Relaxed surfaces of La3ZrO (Pm-3m)

Miller indices refer to the conventional cell with roughly a = 5.1 Å. A slab's termination, or an adsorbate's site, needn't be the most stable one. Unless it was free, the lattice is the bulk crystal's, which may come from another functional.

A (100) slab (9 La, 3 O and 3 Zr atoms), relaxed in r2SCAN+rVV10 with the first 5 atoms held:
15
Lattice="5.0654 0 0 0 5.0654 0 0 0 28.3036" pbc="T T F"
La 2.533 0 12.885
La 0 2.533 12.885
O 2.533 2.533 12.885
Zr 0 0 15.418
La 2.533 2.533 15.418
O 2.533 2.533 7.749
La 2.533 0 7.813
La 0 2.533 7.813
Zr 0 0 10.305
La 2.533 2.533 10.347
La 2.533 0 17.905
La 0 2.533 17.905
O 2.533 2.533 17.935
Zr 0 0 20.082
La 2.533 2.533 20.35

A (111) slab (30 La, 10 O and 10 Zr atoms), relaxed in r2SCAN+rVV10:
50
Lattice="7.1636 0 0 0 12.4078 0 0 0 30.2627" pbc="T T F"
O 0 12.401 8.331
La 0 10.282 9.142
La 1.809 1.068 9.161
La 5.355 1.068 9.161
La 3.582 4.098 9.319
La 1.709 7.258 9.304
La 5.454 7.258 9.304
Zr 0 4.286 9.64
Zr 3.582 10.177 9.629
O 3.582 2.081 10.682
O 0 8.271 10.727
Zr 3.582 6.209 11.897
La 3.582 12.386 12.137
Zr 0 0.029 12.217
La 1.78 3.108 12.185
La 5.383 3.108 12.185
La 1.788 9.32 12.202
La 5.375 9.32 12.202
La 0 6.223 12.253
O 0 4.146 13.708
O 3.582 10.336 13.731
La 0 2.068 15.131
Zr 3.582 2.068 15.131
La 1.79 5.14 15.146
La 5.374 5.14 15.146
Zr 0 8.272 15.131
La 3.582 8.272 15.131
La 1.79 11.403 15.117
La 5.374 11.403 15.117
O 3.582 6.207 16.532
O 0 12.398 16.554
Zr 0 4.106 18.046
La 0 10.32 18.01
La 1.78 1.028 18.078
La 5.383 1.028 18.078
La 3.582 4.158 18.126
La 1.788 7.224 18.061
La 5.375 7.224 18.061
Zr 3.582 10.335 18.365
O 0 8.273 19.536
O 3.582 2.054 19.58
Zr 3.582 6.366 20.634
Zr 0 12.258 20.623
La 3.582 0.038 20.943
La 1.709 9.286 20.958
La 5.454 9.286 20.958
La 1.809 3.067 21.101
La 5.355 3.067 21.101
La 0 6.262 21.12
O 0 4.142 21.932

A (110) slab (12 La, 4 O and 4 Zr atoms), relaxed in r2SCAN+rVV10:
20
Lattice="5.0654 0 0 0 7.1636 0 0 0 29.9672" pbc="T T F"
La 2.533 1.796 8.241
O 2.533 7.12 9.597
La 0 7.06 9.726
Zr 0 3.033 10.091
La 2.533 5.055 11.019
La 2.533 1.607 11.737
Zr 0 0.311 13.13
La 0 3.768 13.232
O 2.533 3.792 13.257
La 2.533 5.84 14.705
La 2.533 2.258 15.262
La 0 0.187 16.735
O 2.533 0.21 16.71
Zr 0 3.893 16.838
La 2.533 5.189 18.231
La 2.533 1.473 18.948
Zr 0 6.615 19.876
La 0 3.478 20.241
O 2.533 3.538 20.37
La 2.533 5.378 21.727

A (211) slab (18 La, 6 O and 6 Zr atoms), relaxed in r2SCAN+rVV10 with the first 13 atoms held:
30
Lattice="7.1636 0 0 0 8.7736 0 0 0 28.0478" pbc="T T F"
Zr 0 2.925 11.956
La 3.582 2.925 11.956
O 0 7.311 11.956
La 1.791 5.849 12.99
La 5.373 5.849 12.99
La 0 0 14.024
Zr 3.582 0 14.024
O 3.582 4.387 14.024
La 1.791 2.925 15.058
La 5.373 2.925 15.058
O 0 1.462 16.092
Zr 0 5.849 16.092
La 3.582 5.849 16.092
La 3.582 8.547 8.052
Zr 0 0.331 8.266
La 1.837 2.866 8.837
La 5.327 2.866 8.837
O 3.582 1.464 9.838
La 0 6.082 9.859
Zr 3.582 5.861 10.131
La 1.792 0.06 11.032
La 5.371 0.06 11.032
La 1.836 0.009 17.091
La 5.327 0.009 17.091
Zr 3.582 3.082 17.814
O 3.582 7.343 18.183
La 0 2.799 18.255
La 1.872 5.926 19.234
La 5.292 5.926 19.234
O 0 4.717 19.51
